Relaxed structures: amorphous Ge38Te32Se30

A learned potential made each cell by melting and quenching, and DFT then relaxed it at 0 K.

A cell of the glass, with its volume free (38 Ge, 30 Se and 32 Te atoms), relaxed in r2SCAN+rVV10:
100
Lattice="14.5371 0 0 0 14.5371 0 0 0 14.5371" pbc="T T T"
Te 8.673 6.434 0.038
Te 14.469 14.225 0.29
Ge 6.909 2.901 0.447
Ge 9.188 3.956 0.604
Se 7.139 0.516 0.753
Se 3.786 9.481 0.906
Ge 11.767 0.029 0.973
Te 0.459 7.112 1.076
Se 12.356 2.485 1.283
Te 2.827 5.405 1.407
Se 3.31 13.071 1.535
Se 10.618 11.247 1.774
Ge 4.158 1.189 1.881
Te 6.629 11.401 1.877
Se 14.344 10.946 2.311
Te 5.394 3.779 2.403
Ge 3.81 7.617 2.374
Se 6.136 7.155 2.541
Te 9.018 0.455 2.617
Ge 1.167 13.606 2.685
Ge 10.472 3.319 2.782
Ge 8.862 12.39 2.898
Se 1.896 1.622 2.98
Te 11.723 5.681 2.953
Ge 6.895 9.228 3.374
Ge 12.328 11.697 3.393
Se 9.139 8.576 3.627
Ge 4.395 12.35 3.647
Ge 0.329 8.168 3.735
Te 12.235 14.259 3.794
Te 5.445 0.323 4.284
Se 2.746 8.417 4.32
Te 0.718 5.592 4.936
Ge 2.973 0.832 4.982
Ge 12.72 4.985 5.258
Se 8.75 12.18 5.261
Se 5.713 9.657 5.392
Ge 9.665 9.993 5.445
Te 12.234 10.127 5.496
Se 7.413 6.03 5.566
Te 2.195 13.01 5.67
Se 13.072 2.711 5.938
Te 4.901 4.239 6.019
Te 9.046 2.768 6.104
Ge 6.866 8.061 6.707
Te 2.637 2.684 6.761
Te 11.46 6.56 6.866
Ge 9.206 5.215 6.969
Te 13.839 13.505 7.109
Se 0.864 8.839 7.165
Ge 11.244 2.2 7.402
Ge 1.397 6.542 7.375
Se 8.878 9.055 7.514
Ge 3.861 5.866 7.804
Te 11.276 14.222 7.999
Te 5.661 11.847 8.191
Ge 2.742 0.178 8.431
Ge 7.038 1.821 8.583
Se 5.451 7.552 8.563
Se 12.346 9.111 9.213
Ge 0.036 11.917 9.196
Te 14.404 5.569 9.261
Ge 3.467 10.696 9.279
Se 0.798 1.527 9.428
Se 11.281 3.482 9.431
Ge 9.241 4.727 9.383
Ge 0.261 9.369 9.54
Se 8.426 14.444 9.766
Te 4.742 1.057 10.112
Te 3.862 4.52 10.051
Se 2.187 12.764 10.075
Ge 6.249 13.467 10.054
Se 7.376 3.623 10.246
Ge 1.43 3.686 10.256
Se 9.318 10.866 10.286
Te 9.399 7.069 10.445
Ge 11.562 10.394 11.023
Te 12.98 12.58 11.216
Ge 6.664 8.609 11.413
Te 4.391 10.259 11.854
Te 2.931 7.635 11.988
Ge 0.77 0.523 12.215
Se 6.149 12.482 12.241
Te 11.44 1.151 12.301
Ge 8.768 0.542 12.409
Ge 8.366 11.394 12.402
Ge 10.543 6.853 12.769
Se 3.094 14.394 12.849
Te 1.217 3.241 12.914
Te 12.539 5.222 12.87
Te 5.415 6.726 12.922
Se 5.529 2.766 13.013
Se 0.956 10.697 13.149
Te 11.69 9.144 13.332
Se 9.702 12.973 13.438
Se 7.761 9.444 13.511
Ge 11.158 3.209 13.787
Ge 3.469 1.919 13.977
Ge 1.892 8.837 14.193
Ge 13.587 11.588 14.475

A cell of the glass, with its volume free (38 Ge, 30 Se and 32 Te atoms), relaxed in r2SCAN+rVV10:
100
Lattice="14.5971 0 0 0 14.5971 0 0 0 14.5971" pbc="T T T"
Se 2.267 6.565 0.009
Se 8.855 6.209 0.128
Te 10.412 0.086 0.72
Ge 12.899 7.297 0.687
Ge 8.368 1.631 0.823
Se 3.072 12.778 0.872
Ge 0.741 8.241 0.953
Se 2.446 1.948 1.152
Se 5.284 4.538 1.165
Te 6.011 0.648 1.361
Te 11.287 9.218 1.724
Ge 13.38 3.664 1.947
Ge 7.705 8.813 1.857
Se 5.285 7.955 2.28
Te 7.06 11.444 2.288
Se 14.125 11.724 2.307
Se 0.877 4.71 2.365
Ge 6.246 2.917 2.616
Se 8.613 3.255 2.558
Ge 1.465 13.095 2.583
Ge 1.088 0.913 2.756
Ge 4.266 10.214 2.788
Se 13.341 1.466 2.89
Se 11.815 4.725 3.411
Te 1.785 8.566 3.469
Te 10.725 12.114 3.979
Te 11.862 7.995 4.159
Ge 0.494 10.707 4.265
Ge 0.925 3.865 4.576
Se 8.169 8.444 4.744
Se 2.152 12.368 4.743
Ge 5.761 7.57 4.803
Ge 7.303 10.667 4.76
Te 6.123 13.986 4.755
Se 1.858 1.672 4.894
Te 5.238 3.557 4.964
Se 10.056 1.19 5.057
Ge 13.173 4.117 5.314
Te 4.841 10.119 5.497
Ge 11.589 10.193 5.49
Se 2.32 5.35 5.711
Ge 12.104 1.954 6.042
Te 7.656 4.685 5.996
Ge 9.966 13.566 6.012
Se 13.801 10.688 6.298
Ge 7.692 12.596 6.301
Ge 5.106 1.137 6.481
Te 13.623 14.495 6.639
Se 13.272 6.003 6.77
Se 9.923 6.272 7.188
Ge 0.916 5.552 7.66
Te 10.266 10.222 7.843
Te 7.262 1.265 8.128
Te 11.572 13.359 8.072
Te 0.578 2.961 8.243
Se 6.41 7.79 8.241
Te 2.215 9.874 8.164
Se 11.033 2.522 8.274
Ge 6.482 5.363 8.314
Ge 8.791 8.084 8.433
Te 3.502 14.058 8.352
Se 6.979 11.81 8.46
Ge 10.302 4.767 9.003
Ge 2.866 6.852 8.994
Ge 14.556 8.703 9.03
Te 4.232 4.376 9.089
Ge 5.977 13.855 9.157
Ge 13 3.099 9.633
Ge 2.699 11.918 9.676
Te 8.082 4.484 10.222
Se 12.162 5.2 10.449
Te 13.542 10.73 10.519
Te 0.643 13.003 10.812
Te 0.902 6.78 10.905
Te 9.107 0.317 10.981
Te 9.485 8.123 11.045
Se 12.739 1.31 11.149
Te 4.444 8.581 11.2
Ge 6.588 14.434 11.482
Te 4.361 11.262 11.622
Ge 2.649 0.605 11.738
Ge 8.082 10.691 11.881
Te 5.031 1.783 12.109
Te 1.626 3.051 12.241
Se 5.959 5.89 12.541
Ge 2.346 7.996 12.723
Ge 7.744 7.413 12.98
Se 12.814 7.998 12.958
Ge 14 2.042 13.053
Te 10.458 11.232 13.087
Ge 13.525 10.322 13.249
Ge 9.365 13.542 13.224
Se 8.207 2.779 13.324
Se 6.987 12.97 13.415
Se 6.973 9.47 13.836
Se 1.516 9.953 13.826
Te 12.568 3.97 14.126
Ge 2.228 0.075 14.207
Te 14.163 14.311 14.218
Ge 7.091 4.664 14.254

A cell of the glass, with its volume free (38 Ge, 30 Se and 32 Te atoms), relaxed in r2SCAN+rVV10:
100
Lattice="14.5841 0 0 0 14.5841 0 0 0 14.5841" pbc="T T T"
Ge 6.607 5.238 0.009
Te 9.081 5.962 0.14
Ge 9.864 2.079 0.41
Te 6.208 2.739 0.546
Ge 5.187 8.395 0.529
Te 4.603 13.347 0.625
Se 13.483 7.127 0.952
Se 6.873 9.933 1.039
Te 2.861 9.426 1.091
Ge 0.912 5.762 1.211
Ge 11.536 11.278 1.415
Se 0.129 3.497 1.525
Se 5.289 6.317 1.677
Ge 12.263 4.293 1.755
Se 3.127 1.707 2.057
Se 14.365 10.497 2.336
Te 10.377 9.049 2.588
Te 11.182 1.963 2.829
Ge 7.222 2.887 2.947
Ge 14.156 8.255 3.078
Te 0.242 13.87 3.065
Te 2.056 7.08 3.188
Te 3.998 12.158 3.29
Ge 1.854 3.313 3.476
Ge 4.026 0.163 3.624
Se 10.602 12.727 3.591
Te 6.753 0.37 3.69
Ge 9.46 3.876 3.768
Te 7.781 7.269 4.233
Ge 1.086 11.59 4.27
Ge 9.735 10.684 4.496
Ge 1.01 1.255 4.647
Se 7.426 11.268 4.648
Te 5.396 3.833 4.695
Se 13.083 5.026 4.818
Ge 12.545 7.474 4.923
Ge 12.568 13.466 5.039
Ge 6.509 9.276 5.526
Te 3.993 9.49 5.595
Se 13.323 11.103 5.702
Se 3.129 0.753 5.753
Ge 6.758 5.608 6.049
Ge 10.145 7.265 6.049
Te 9.183 2.38 6.056
Ge 6.497 1.576 6.238
Se 14.011 1.52 6.468
Se 2.083 4.789 6.636
Ge 14.38 5.502 6.731
Se 14.247 7.858 6.722
Te 10.204 9.804 6.951
Te 10.651 13.793 7.123
Ge 8.363 4.408 7.527
Te 5.162 6.662 7.822
Se 1.394 12.823 7.815
Te 7.425 8.379 7.895
Ge 13.927 11.567 7.97
Te 7.632 13.782 8.012
Ge 0.422 0.362 8.257
Te 4.85 13.917 8.61
Te 10.476 5.557 8.669
Ge 1.505 4.087 8.811
Se 13.752 4.441 8.809
Ge 12.261 13.116 8.95
Se 2.312 1.762 9.005
Te 3.659 9.391 9.11
Te 6.586 3.401 9.18
Ge 6.109 10.56 9.419
Te 14.055 9.433 9.493
Ge 8.021 1.245 9.693
Se 13.477 0.301 10.041
Se 10.342 1.741 10.053
Se 2.818 5.26 10.388
Te 10.65 12.133 10.792
Se 4.808 12.607 10.761
Te 9.7 6.352 11.194
Se 0.071 11.142 11.344
Ge 2.187 1.71 11.531
Te 7.147 9.4 11.648
Ge 10.003 0.106 11.793
Se 7.617 0.246 11.833
Te 3.005 8.833 11.78
Te 13.632 6.701 11.886
Se 4.446 2.056 12.029
Ge 1.153 5.239 12.138
Se 0.314 2.988 12.16
Se 1.827 14.12 12.219
Se 5.709 5.596 12.391
Ge 12.616 11.577 12.5
Ge 4.242 14.233 12.612
Ge 9.406 4.148 12.709
Ge 5.285 7.931 12.679
Ge 14.372 8.711 13.597
Se 11.958 9.578 13.594
Te 11.886 3.395 13.719
Ge 6.374 11.472 13.732
Se 3.652 11.167 13.772
Te 13.176 13.649 13.98
Se 2.516 5.682 14.051
Ge 10.678 14.412 14.188
Te 9.324 12.226 14.48

A cell of the glass, with its volume free (38 Ge, 30 Se and 32 Te atoms), relaxed in r2SCAN+rVV10:
100
Lattice="14.615 0 0 0 14.615 0 0 0 14.615" pbc="T T T"
Te 3.162 14.529 0.02
Ge 3.609 10.704 0.164
Ge 8.574 1.723 0.308
Se 6.192 2.557 0.336
Ge 0.636 5.597 0.553
Ge 5.588 0.313 0.715
Te 0.764 11.825 0.759
Te 9.197 4.372 0.901
Te 0.657 2.857 0.984
Te 2.681 8.284 1.055
Te 12.172 9.199 1.15
Ge 6.482 10.633 2.022
Se 8.771 7.829 2.204
Se 8.607 11.736 2.23
Ge 11.38 5.752 2.308
Ge 13.541 11.06 2.402
Te 4.319 11.935 2.446
Ge 10.006 9.808 2.557
Se 12.097 12.905 2.922
Se 5.488 6.609 2.977
Te 6.526 14.365 3.073
Se 10.311 1.594 3.273
Ge 8.822 3.505 3.31
Ge 6.78 8.549 3.316
Se 12.898 4.336 3.525
Ge 6.774 2.21 3.854
Se 4.584 3.14 3.93
Te 1.741 5.962 3.989
Se 14.533 9.862 4.258
Se 1.272 13.4 4.498
Ge 3.962 7.051 4.827
Se 3.722 9.467 4.842
Se 10.685 9.781 4.895
Se 0.711 2.482 5.025
Ge 11.251 12.049 4.958
Te 9.377 5.264 5.099
Ge 9.876 0.981 5.511
Se 7.394 8.816 5.6
Ge 11.958 4.804 5.761
Ge 0.359 11.625 5.785
Se 9.417 13.271 5.804
Ge 1.426 0.533 6.109
Ge 1.849 4.404 6.14
Te 7.515 1.652 6.3
Ge 4.08 3.22 6.271
Ge 5.376 9.619 6.55
Te 4.028 0.527 6.727
Se 12.889 12.558 6.659
Te 11.884 2.097 6.788
Ge 0.904 8.417 6.883
Se 5.934 11.922 7.078
Ge 3.828 6.394 7.308
Te 12.736 8.477 7.382
Te 5.775 4.577 7.634
Se 1.374 10.772 7.718
Te 0.127 4.848 8.105
Se 0.537 14.599 8.266
Se 4.821 8.351 8.44
Se 8.885 7.121 8.644
Ge 12.76 10.923 8.727
Te 9.892 10.955 8.705
Se 8.877 3.483 8.892
Ge 2.781 0.158 9.06
Te 1.451 6.978 9.187
Ge 10.636 5.504 9.319
Ge 11.281 2.554 9.44
Ge 5.624 12.531 9.367
Se 6.734 14.605 9.554
Te 11.511 14.431 9.86
Ge 10.047 8.667 9.963
Te 12.576 7.922 10.11
Se 3.38 12.732 10.162
Se 3.126 2.109 10.296
Ge 8.916 12.744 10.646
Se 6.768 11.047 10.856
Ge 8.245 4.091 11.124
Te 5.764 4.933 11.166
Te 13.956 3.146 11.401
Se 10.002 5.51 11.848
Te 3.66 9.149 11.768
Ge 6.13 0.894 11.943
Te 0.962 9.618 11.914
Se 0.653 14.049 11.869
Ge 1.475 1.737 12.054
Ge 12.861 14.192 12.063
Te 8.754 1.758 12.183
Te 9.546 8.592 12.536
Te 1.635 5.538 12.631
Te 12.638 11.63 12.642
Ge 5.318 11.85 12.9
Te 9.867 11.366 12.964
Ge 3.535 7.111 13.439
Se 6.988 13.676 13.667
Te 5.877 6.037 13.768
Ge 13.259 2.964 13.905
Ge 2.86 2.547 14.026
Te 12.019 0.671 14.287
Te 12.629 5.493 14.383
Se 6.158 9.877 14.367
Ge 0.389 9.274 14.529

A cell of the glass, with its volume free (38 Ge, 30 Se and 32 Te atoms), relaxed in r2SCAN+rVV10:
100
Lattice="14.558 0 0 0 14.558 0 0 0 14.558" pbc="T T T"
Ge 12.138 5.924 0.083
Te 11.161 9.773 0.081
Se 6.84 12.477 0.318
Se 10.056 4.891 0.433
Ge 9.607 1.112 0.796
Se 4.802 1.1 1.094
Ge 1.101 12.26 1.076
Ge 4.732 13.294 1.053
Ge 3.906 6.7 1.18
Te 13.794 4.395 1.301
Te 6.518 6.935 1.283
Te 12.839 8.028 1.445
Ge 8.643 9.749 1.384
Ge 11.533 11.911 1.639
Ge 8.272 13.714 1.838
Ge 11.324 3.258 1.877
Te 3.143 4.378 1.948
Se 0.277 14.493 1.908
Se 2.864 8.572 2.153
Ge 4.996 9.982 2.209
Se 7.109 3.447 2.532
Se 9.432 11.818 2.881
Se 3.816 12.175 2.914
Se 9.45 8.245 3.137
Ge 5.887 1.474 3.155
Te 13.563 11.071 3.252
Ge 7.187 7.813 3.681
Ge 14.003 13.584 3.915
Se 7.182 14.219 3.921
Te 11.51 0.1 4.171
Te 10.796 4.476 4.433
Ge 8.186 4.208 4.534
Te 3.574 5.631 4.534
Se 3.997 1.529 4.59
Te 0.101 2.827 4.577
Se 5.841 9.507 4.565
Te 13.951 6.665 4.772
Te 1.407 9.864 5.267
Se 7.343 6.235 5.459
Ge 4.652 3.524 5.686
Ge 12.215 2.433 5.815
Te 1.048 14.069 5.925
Ge 0.127 4.742 6.346
Te 11.732 9.885 6.299
Te 7.121 2.729 6.398
Ge 13.996 8.602 6.494
Se 8.574 12.316 6.509
Ge 10.47 13.758 6.519
Ge 1.755 11.784 6.96
Te 3.596 7.15 7.074
Te 4.29 11.761 7.548
Se 10.031 1.276 7.692
Se 3.516 3.199 7.818
Se 12.734 4.604 7.82
Ge 2.096 5.24 7.84
Se 12.189 12.956 7.95
Ge 8.318 4.205 8.595
Se 14.54 7.699 8.61
Ge 8.795 11.131 8.63
Se 14.191 1.441 8.715
Ge 10.719 9.574 8.681
Se 10.198 7.224 8.851
Ge 11.947 0.552 8.975
Se 0.772 11.595 9.149
Te 6.272 6.062 9.182
Se 6.831 9.985 9.17
Ge 13.692 3.569 9.816
Te 6.95 2.16 9.871
Ge 14.135 9.658 10.003
Ge 3.938 12.511 10.012
Ge 4.715 3.874 10.113
Te 2.692 0.273 10.154
Se 3.55 8.465 10.203
Te 1.406 4.811 10.328
Te 9.403 12.56 10.72
Te 11.764 10.669 10.81
Ge 0.067 14.23 10.763
Se 9.831 4.237 11.02
Te 6.146 13.248 11.058
Ge 10.208 6.645 11.167
Te 11.244 0.968 11.411
Ge 3.194 10.552 11.459
Ge 7.261 10.84 11.586
Ge 6.654 6.534 11.759
Ge 7.932 3.115 12.14
Ge 12.567 3.236 12.129
Te 12.574 6.839 12.167
Ge 4.614 7.87 12.241
Ge 4.025 0.958 12.517
Se 8.593 7.739 12.496
Te 0.861 9.689 12.478
Te 14.479 1.42 12.895
Se 6.281 4.547 13.072
Se 4.842 10.042 13.192
Te 13.989 11.988 13.249
Se 8.068 1.111 13.347
Te 2.248 2.84 13.279
Se 3.167 6.458 13.435
Te 2.969 13.2 13.687
Te 11.335 13.74 14.348

A cell of the glass, with its volume free (38 Ge, 30 Se and 32 Te atoms), relaxed in r2SCAN+rVV10:
100
Lattice="14.595 0 0 0 14.595 0 0 0 14.595" pbc="T T T"
Te 2.778 5.752 0.014
Te 10.171 10.307 0.049
Te 10.022 6.347 0.118
Se 10.448 2.153 0.312
Ge 12.794 2.236 0.618
Ge 2.445 8.252 0.694
Ge 6.039 9.809 0.824
Te 7.282 3.91 1.515
Ge 14.455 11.019 1.844
Ge 6.8 12.78 1.83
Te 2.747 1.77 1.915
Ge 5.421 6.067 1.957
Se 8.24 14.551 1.975
Se 4.087 9.318 2.087
Se 1.532 12.633 2.229
Se 11.578 13.511 2.249
Ge 6.054 1.461 2.257
Ge 2.503 4.363 2.257
Te 0.38 8.495 2.257
Se 7.641 10.637 2.442
Te 11.197 5.763 2.564
Se 4.716 13.359 2.778
Te 13.752 2.218 3.184
Te 7.568 7.377 3.28
Se 11.314 9.604 3.291
Ge 12.584 11.656 3.259
Te 0.181 4.768 3.432
Ge 8.839 4.879 3.405
Se 9.835 2.193 3.768
Se 4.065 5.174 3.829
Ge 1.431 12.627 4.633
Se 6.086 1.824 4.829
Ge 11.789 2.673 5.059
Te 2.484 0.405 5.234
Ge 5.127 14.075 5.196
Ge 8.375 0.916 5.389
Te 8.989 12.259 5.508
Te 13.579 12.364 5.571
Ge 7.575 8.182 5.733
Te 11.742 8.855 5.703
Se 2.703 10.984 5.731
Te 11.768 5.193 5.762
Ge 9.119 4.78 5.896
Ge 9.39 9.781 6.293
Ge 0.642 9.752 6.523
Se 12.533 1.126 6.637
Te 1.879 7.082 6.681
Te 5.342 8.99 6.81
Se 8.044 6.406 7.242
Te 8.781 2.737 7.428
Ge 4.373 6.243 7.391
Se 10.274 13.197 7.532
Se 14.433 3.773 7.678
Se 3.373 3.623 7.922
Te 1.78 14.452 8.094
Te 6.346 12.594 8.389
Ge 0.363 5.988 8.514
Ge 11.052 1.451 8.588
Ge 5.609 2.901 8.697
Se 12.997 7.444 8.665
Ge 1.535 2.393 8.889
Te 9.455 9.631 8.889
Se 0.982 10.516 8.886
Ge 8.811 12.139 9.105
Ge 6.504 8.54 9.283
Te 11.921 3.799 9.791
Ge 14.031 9.159 10.009
Te 4.388 6.909 10.076
Te 12.474 14.238 10.205
Se 4.786 1.276 10.349
Ge 6.104 4.911 10.438
Te 5.461 10.939 10.421
Te 8.481 6.116 10.762
Te 1.024 5.585 11.009
Se 12.299 10.52 10.972
Te 0.795 13.796 10.976
Ge 0.62 1.867 11.226
Te 8.65 1.681 11.422
Ge 9.849 3.991 11.392
Te 9.236 12.787 11.582
Ge 12.7 1.911 11.769
Ge 0.402 7.936 11.905
Ge 6.148 2.115 12.059
Ge 7.432 11.062 12.33
Se 2.257 2.797 12.742
Se 5.699 4.312 12.741
Ge 8.681 8.903 12.818
Te 2.38 9.35 12.92
Ge 12.311 9.818 13.251
Te 2.545 13.308 13.314
Se 13.169 7.608 13.397
Ge 10.906 4.174 13.653
Se 5.69 0.792 13.956
Ge 3.255 1.056 13.993
Se 13.333 4.206 14.006
Se 6.733 8.035 14.079
Se 13.896 11.525 14.123
Se 5.855 11.92 14.184
Se 14.009 0.432 14.341
Ge 12.042 13.401 14.36
